HfMnC (P-62m)

The starting structure is a guess, made by putting other elements into a known structure and scaling its cell.

How was it computed?
VASP relaxed the cell in r2SCAN, with PBE PAW potentials (C, Mn_pv, Hf_pv), a 520 eV cutoff, Gaussian smearing of 0.1 eV. That geometry also served for the hybrid HSE06 (VASP). A copy was also relaxed with PBEsol (VASP) and the machine-learned potential PET-OMat-S.

Computing times, on virtual CPUs of a shared Intel Xeon server
Method | k-points | One run
r2SCAN (VASP) | 6×6×10 | not given
r2SCAN (GPAW) | 6×6×10 | 95 s on 6 CPUs
PBEsol (VASP) | 6×6×10 | not given
OFR2 (VASP) | 6×6×10 | not given
revTPSS (VASP) | 6×6×10 | not given
HSE06 (VASP) | 6×6×10 | not given
PET-OMat-S | n/a | under 1 s on 1 CPU
PBEsol+DMFT (w2dynamics) | 16×10×10 | not given
One run is the wall time to compute the 9-atom cell from scratch, at fixed geometry with those k-points, plus any analysis of its bands, orbitals and charges, which differs between methods. HSE06 (VASP) takes its exact exchange from every second k-point along each axis. DMFT's k-points and times are for primitive cells, which can have fewer atoms, and one run covers its bands and all the iterations of its loop.

The properties listed below are for a state with no moment on Mn. The formation energy's elemental references include diamond-cubic C and antiferromagnetic fcc Mn. HSE06 tends to make a metal's bands too wide and its moments too large, so a GGA is often nearer to measurement. The density of states is a broadened average over interpolated bands, and can be 20% or more from the value at the Fermi level itself.

Where are the atoms?
The crystal is hexagonal (P-62m). Its primitive cell in POSCAR format:
HfMnC
1.0
-6.1078 0 0
3.0539 -5.2895 0
0 0 3.0811
C Mn Hf
3 3 3
Direct
0 0 0
0.3333 0.6667 0.5
0.6667 0.3333 0.5
0.7603 0 0.5
0.2397 0.2397 0.5
0 0.7603 0.5
0.4055 0 0
0.5945 0.5945 0
0 0.4055 0

What does the calculation predict?
Property | Method and value
Formation energy (eV/atom) | r2SCAN gives −0.328, PBEsol gives −0.459, PET-OMat-S gives −0.417
Volume per atom (Å³) | r2SCAN gives 11.06, PBEsol gives 10.87, PET-OMat-S gives 11.25
Bulk modulus (GPa) | PET-OMat-S gives 252
Density of states at E_F (states/eV per atom) | r2SCAN gives 0.44, HSE06 gives 0.15, PBEsol gives 0.51

It has no band gap in r2SCAN, and the states at the Fermi level are mainly Mn d. It has none in HSE06 either. Dynamical mean-field theory (PBEsol+DMFT in w2dynamics; U = 6 eV and J = 0.76 eV on Mn d) describes the paramagnet at 600 K. Such results depend on U and J. The paramagnet is a Fermi liquid. It has a mass enhancement of 1.3 and no large unscreened d moment.

What is known of its stability?
At 0 K, PET-OMat-S finds no imaginary vibration in a supercell of 18 atoms.